Relaxed point defects in MgHgTe2 (R3m)

Each is one defect in a periodic cell, named by the atoms that it adds and removes. Nearby atoms may have rearranged, and its site needn't be the most stable one. Unless it was free, the lattice is the bulk crystal's, which may come from another functional.

As in place of one Te atom (AsHg12Mg12Te23, charge +1), loosely relaxed in HSE06:
48
Lattice="-9.197 2.6549 -7.4349 -2.2992 -9.2923 -7.4349 -11.4962 1.3275 7.4349" pbc="T T T"
Hg -10.966 -3.512 -11.593
Te -12.97 -5.558 -10.073
As -10.322 -5.442 -10.016
Mg -9.475 -5.349 -7.498
Mg -16.066 -1.441 -7.477
Mg -4.688 -5.22 -7.445
Mg -11.522 -1.315 -7.408
Mg -6.934 -1.269 -7.397
Mg -18.349 -5.361 -7.348
Mg -13.611 -5.444 -7.346
Mg -9.23 2.61 -7.333
Te -7.017 -6.629 -6.798
Te -9.21 -2.698 -6.687
Te -16.02 -6.638 -6.588
Te -18.436 -2.663 -6.631
Te -13.774 -2.747 -6.604
Te -11.519 1.309 -6.48
Te -11.468 -6.839 -6.346
Hg -7.359 -6.393 -4.072
Hg -9.126 -2.795 -3.881
Hg -17.889 -2.298 -3.936
Hg -16.158 -6.677 -3.765
Hg -13.725 -2.63 -3.783
Hg -4.606 -2.416 -3.825
Hg -16.039 1.304 -3.826
Hg -7.143 1.648 -3.658
Hg -11.346 1.165 -3.6
Hg -11.522 -6.715 -3.502
Te -16.059 -3.993 -2.799
Te -11.453 -3.999 -2.848
Te -6.796 -4.005 -2.832
Te -2.372 -3.823 -2.791
Te -9.115 -0.235 -2.76
Te -13.767 0.005 -2.79
Te -18.429 0.125 -2.773
Te -4.77 0.181 -2.805
Te -9.142 -8.037 -2.724
Mg -11.489 -3.91 -0.101
Mg -9.177 -0.091 0.003
Mg -4.589 -0.075 -0.02
Mg -13.786 0.015 -0.009
Te -13.819 -5.24 0.616
Te -6.872 -1.438 0.81
Te -16.119 -1.258 0.802
Te -11.514 -1.324 0.854
Te -18.391 2.694 0.919
Hg -11.556 -1.232 3.661
Te -11.581 1.339 4.752

As in place of one Te atom (AsHg12Mg12Te23, charge -1), relaxed in HSE06:
48
Lattice="-9.197 2.6549 -7.4349 -2.2992 -9.2923 -7.4349 -11.4962 1.3275 7.4349" pbc="T T T"
Hg -11.223 -4.124 -11.134
Te -13.755 -5.28 -10.254
As -9.2 -5.311 -10.114
Mg -13.81 -5.319 -7.466
Mg -9.202 -5.314 -7.523
Mg -11.493 -1.323 -7.472
Mg -18.414 -5.304 -7.439
Te -16.105 -6.638 -6.584
Te -11.503 -6.642 -6.603
Te -6.903 -6.64 -6.607
Te -18.402 -2.659 -6.56
Te -13.795 -2.657 -6.603
Te -9.198 -2.66 -6.608
Te -11.496 1.324 -6.589
Hg -11.496 -6.635 -3.76
Hg -6.863 -6.641 -3.761
Hg -9.182 -2.627 -3.763
Hg -16.113 -6.617 -3.71
Hg -18.656 -2.804 -3.668
Hg -13.81 -2.659 -3.748
Hg -4.562 -2.634 -3.736
Hg -16.106 1.324 -3.75
Hg -11.464 1.348 -3.716
Hg -6.891 1.629 -3.684
Te -9.191 -7.963 -2.807
Te -11.496 -3.976 -2.809
Te -6.896 -3.983 -2.802
Te -2.308 -4.037 -2.829
Te -16.135 -3.949 -2.817
Te -18.381 -0.051 -2.816
Te -13.791 0.005 -2.801
Te -9.156 0.015 -2.816
Te -4.648 0.019 -2.828
Mg -13.784 -7.963 -0.006
Mg -16.087 -3.993 -0.025
Mg -11.499 -4.004 -0.008
Mg -6.916 -3.993 -0.001
Mg -18.397 0.013 -0.024
Mg -13.8 -0.004 -0.003
Mg -9.212 -0.009 -0.029
Mg -4.589 -0.003 -0.038
Te -16.102 -1.333 0.839
Te -6.898 -1.327 0.832
Te -13.799 -5.315 0.859
Te -11.502 -1.34 0.852
Te -18.397 2.653 0.866
Hg -11.487 -1.354 3.727
Te -11.506 1.322 4.63
